Relaxed structures: Fm-3m CoSi2(111) on P42/mnm MoO2(100)

8 cells of CoSi2(111) on 7 of MoO2(100), with [10-1] along [012]; the film is strained by −0.1% and −4.6% in the plane and +2.2% along its normal. The learned potential PET-MAD placed the film on the substrate, for up to three pairs of terminations. DFT then relaxed up to 6 Å on each side of the interface, with the rest of the substrate held and the rest of the film rigid, and the same atoms of each slab alone.

The interface (32 Co, 35 Mo, 70 O and 64 Si atoms), relaxed in r2SCAN+rVV10:
201
Lattice="-5.4114 4.912 0 -8.1171 -9.8239 0 0 0 38.4" pbc="T T F"
O -12.181 -4.741 7.11
O -9.476 -4.74 7.11
O -6.77 -4.74 7.11
O -4.064 -4.74 7.11
O -6.77 0.171 7.11
O -4.064 0.171 7.11
O -1.359 0.171 7.11
Mo -8.121 -9.805 8.45
Mo -10.827 -4.893 8.45
Mo -8.121 -4.893 8.45
Mo -5.415 -4.893 8.45
Mo -8.121 0.019 8.45
Mo -5.415 0.019 8.45
Mo -2.71 0.019 8.45
O -12.177 -6.048 9.322
O -9.471 -6.048 9.322
O -6.766 -6.048 9.322
O -9.471 -1.136 9.322
O -6.766 -1.136 9.322
O -4.06 -1.136 9.322
O -1.354 -1.136 9.322
O -8.117 -8.427 9.693
O -10.822 -3.515 9.693
O -8.117 -3.515 9.693
O -5.411 -3.515 9.693
O -8.117 1.397 9.693
O -5.411 1.397 9.693
O -2.705 1.397 9.693
Mo -9.471 -7.381 10.866
Mo -6.765 -7.381 10.866
Mo -9.471 -2.469 10.866
Mo -6.765 -2.469 10.866
Mo -4.059 -2.469 10.866
Mo -6.765 2.443 10.866
Mo -4.059 2.443 10.866
O -10.824 -6.293 11.87
O -8.118 -6.293 11.87
O -5.412 -6.293 11.87
O -8.118 -1.381 11.87
O -5.412 -1.381 11.87
O -2.707 -1.381 11.87
O -5.412 3.531 11.87
O -12.175 -3.844 12.191
O -9.47 -3.844 12.191
O -6.764 -3.844 12.191
O -4.058 -3.844 12.191
O -6.764 1.068 12.191
O -4.058 1.068 12.191
O -1.353 1.068 12.191
Mo -10.823 -4.912 13.282
Mo -8.117 -4.912 13.282
Mo -5.411 -4.912 13.282
Mo -8.117 0 13.282
Mo -5.411 0 13.282
Mo -2.706 0 13.282
Mo 0 0 13.282
O -12.184 -6.025 14.257
O -9.441 -6.022 14.314
O -6.779 -6.031 14.278
O -9.439 -1.098 14.34
O -6.776 -1.082 14.304
O -4.065 -1.102 14.268
O -1.347 -1.113 14.282
O -8.109 -8.53 14.691
O -8.11 -3.568 14.662
O -5.419 -3.523 14.68
O -5.429 1.335 14.653
O -8.132 1.395 14.683
O -2.689 1.401 14.732
O -10.794 -3.518 14.75
Mo -6.887 -7.341 15.717
Mo -6.863 -2.421 15.721
Mo -4.073 -2.405 15.663
Mo -4.182 2.483 15.675
Mo -9.315 -7.387 15.796
Mo -9.339 -2.489 15.778
Mo -6.661 2.471 15.765
O -10.816 -6.318 16.626
O -5.414 -6.284 16.639
O -2.746 -1.361 16.616
O -5.39 3.742 16.634
O -8.059 -6.171 16.746
O -5.4 -1.31 16.681
O -8.1 -1.266 16.797
O -4.088 -3.711 17.143
O -4.093 1.127 17.068
O -6.754 -3.721 17.169
O -9.383 -3.852 17.284
O -12.102 -3.704 17.259
O -6.765 1.124 17.256
O -1.3 1.088 17.333
Mo -5.395 -4.947 17.967
Mo -10.853 -5.024 18.083
Mo -5.299 -0.05 18.08
Mo -13.304 -4.945 18.21
Mo -2.878 0.009 18.21
Mo -8.33 0.062 18.222
Mo -7.896 -4.837 18.371
O -1.357 -1.322 18.731
O -4.036 3.304 18.769
O -9.306 -6.217 18.949
O -9.528 -1.461 18.861
O -4.149 -1.423 19.04
O -6.748 -0.923 19.304
O -6.5 -6.096 19.392
Si -3.833 1.914 19.716
Si -10.418 -1.259 20.299
Si -9.058 -7.117 20.356
Si -1.125 -1.262 20.357
Si -8.026 -3.479 20.494
Si -4.415 -2.216 20.489
Si -7.108 0.335 20.482
Si -11.493 -4.7 20.576
Co -8.274 -9.167 21.023
Co -3.831 -4.276 21.041
Co -7.393 -5.618 21.102
Co -6.532 -1.89 21.126
Co -3.01 -0.384 21.214
Co -5.59 1.773 21.205
Co -10.073 -3.165 21.371
Co -10.977 -6.879 21.499
Si -5.937 -3.952 21.936
Si -6.756 -7.601 22.001
Si -2.457 -2.602 22.001
Si -8.626 -1.449 22.005
Si -9.412 -5.22 22.064
Si -5.177 -0.294 22.062
Si -4.795 3.696 22.089
Si -1.909 1.151 22.288
Si -7.291 -5.549 23.436
Si -3.87 -4.32 23.417
Si -6.569 -1.916 23.44
Si -5.894 1.776 23.531
Si -7.995 -9.162 23.566
Si -9.971 -3.086 23.591
Si -3.192 -0.622 23.564
Si -10.671 -6.74 23.736
Co -6.63 -7.557 24.313
Co -5.926 -3.92 24.271
Co -2.56 -2.664 24.282
Co -8.616 -1.414 24.296
Co -5.283 -0.256 24.336
Co -4.656 3.516 24.331
Co -9.299 -5.109 24.369
Co -1.9 1.031 24.456
Si -8.658 -7.127 25.219
Si -5.285 -5.918 25.166
Si -11.389 -4.668 25.187
Si -7.973 -3.444 25.173
Si -4.622 -2.27 25.179
Si -1.275 -1.014 25.218
Si -7.334 0.243 25.186
Si -3.993 1.449 25.202
Si -6.64 -7.582 26.662
Si -9.345 -5.126 26.662
Si -5.963 -3.898 26.662
Si -2.581 -2.67 26.662
Si -8.669 -1.442 26.662
Si -5.287 -0.214 26.662
Si -1.905 1.014 26.662
Si -4.611 3.47 26.662
Co -8.702 -7.148 27.49
Co -5.32 -5.92 27.49
Co -11.408 -4.692 27.49
Co -8.025 -3.464 27.49
Co -4.643 -2.236 27.49
Co -1.261 -1.008 27.49
Co -7.349 0.22 27.49
Co -3.967 1.448 27.49
Si -8.053 -9.172 28.315
Si -10.759 -6.716 28.315
Si -7.377 -5.488 28.315
Si -3.995 -4.26 28.315
Si -10.083 -3.032 28.315
Si -6.701 -1.804 28.315
Si -3.319 -0.576 28.315
Si -6.024 1.88 28.315
Si -8.703 -7.151 29.787
Si -5.321 -5.923 29.787
Si -11.409 -4.695 29.787
Si -8.027 -3.467 29.787
Si -4.645 -2.239 29.787
Si -1.263 -1.011 29.787
Si -7.35 0.217 29.787
Si -3.968 1.445 29.787
Co -8.052 -9.181 30.626
Co -10.758 -6.726 30.626
Co -7.376 -5.498 30.626
Co -3.994 -4.269 30.626
Co -10.082 -3.042 30.626
Co -6.699 -1.814 30.626
Co -3.317 -0.586 30.626
Co -6.023 1.87 30.626
Si -6.725 -7.521 31.291
Si -9.431 -5.065 31.291
Si -6.049 -3.837 31.291
Si -2.667 -2.609 31.291
Si -8.755 -1.381 31.291
Si -5.372 -0.153 31.291
Si -1.99 1.075 31.291
Si -4.696 3.531 31.291

The strained slab of Fm-3m CoSi2(111) alone (32 Co and 64 Si atoms), relaxed in r2SCAN+rVV10:
96
Lattice="-5.4114 4.912 0 -8.1171 -9.8239 0 0 0 24" pbc="T T F"
Si -8.633 -7.103 6.556
Si -5.251 -5.875 6.556
Si -11.339 -4.647 6.556
Si -7.957 -3.419 6.556
Si -4.574 -2.191 6.556
Si -1.192 -0.963 6.556
Si -7.28 0.265 6.556
Si -3.898 1.493 6.556
Co -7.987 -9.13 7.29
Co -10.693 -6.674 7.29
Co -7.311 -5.446 7.29
Co -3.929 -4.218 7.29
Co -10.017 -2.99 7.29
Co -6.635 -1.762 7.29
Co -3.252 -0.534 7.29
Co -5.958 1.922 7.29
Si -6.661 -7.475 8.124
Si -9.367 -5.019 8.124
Si -5.985 -3.791 8.125
Si -2.603 -2.563 8.124
Si -8.691 -1.335 8.124
Si -5.308 -0.107 8.125
Si -1.926 1.121 8.125
Si -4.632 3.577 8.124
Si -7.989 -9.148 9.59
Si -10.695 -6.692 9.59
Si -7.313 -5.464 9.59
Si -3.931 -4.236 9.59
Si -10.019 -3.008 9.59
Si -6.636 -1.78 9.59
Si -3.254 -0.552 9.59
Si -5.96 1.904 9.59
Co -6.668 -7.485 10.435
Co -9.374 -5.029 10.435
Co -5.992 -3.801 10.435
Co -2.61 -2.573 10.435
Co -8.698 -1.345 10.435
Co -5.316 -0.117 10.435
Co -1.933 1.111 10.435
Co -4.639 3.567 10.435
Si -8.731 -7.052 11.255
Si -5.349 -5.824 11.255
Si -11.437 -4.596 11.255
Si -8.055 -3.368 11.255
Si -4.673 -2.14 11.255
Si -1.29 -0.912 11.255
Si -7.378 0.316 11.255
Si -3.996 1.544 11.255
Si -6.685 -7.494 12.734
Si -9.391 -5.038 12.734
Si -6.009 -3.81 12.734
Si -2.627 -2.582 12.734
Si -8.714 -1.354 12.734
Si -5.332 -0.126 12.734
Si -1.95 1.102 12.734
Si -4.656 3.558 12.734
Co -8.747 -7.061 13.562
Co -5.365 -5.832 13.562
Co -11.453 -4.604 13.562
Co -8.071 -3.377 13.562
Co -4.689 -2.149 13.562
Co -1.307 -0.921 13.562
Co -7.395 0.307 13.562
Co -4.012 1.535 13.562
Si -8.099 -9.084 14.388
Si -10.805 -6.628 14.388
Si -7.423 -5.4 14.388
Si -4.04 -4.172 14.388
Si -10.128 -2.944 14.388
Si -6.746 -1.716 14.388
Si -3.364 -0.488 14.388
Si -6.07 1.968 14.388
Si -8.749 -7.063 15.859
Si -5.366 -5.835 15.859
Si -11.454 -4.607 15.859
Si -8.072 -3.379 15.859
Si -4.69 -2.151 15.859
Si -1.308 -0.923 15.859
Si -7.396 0.305 15.859
Si -4.014 1.533 15.859
Co -8.098 -9.094 16.699
Co -10.803 -6.638 16.699
Co -7.421 -5.41 16.699
Co -4.039 -4.182 16.699
Co -10.127 -2.954 16.699
Co -6.745 -1.726 16.699
Co -3.363 -0.498 16.699
Co -6.068 1.958 16.699
Si -6.771 -7.434 17.363
Si -9.476 -4.978 17.363
Si -6.094 -3.75 17.363
Si -2.712 -2.522 17.363
Si -8.8 -1.294 17.363
Si -5.418 -0.066 17.363
Si -2.036 1.162 17.363
Si -4.741 3.618 17.363
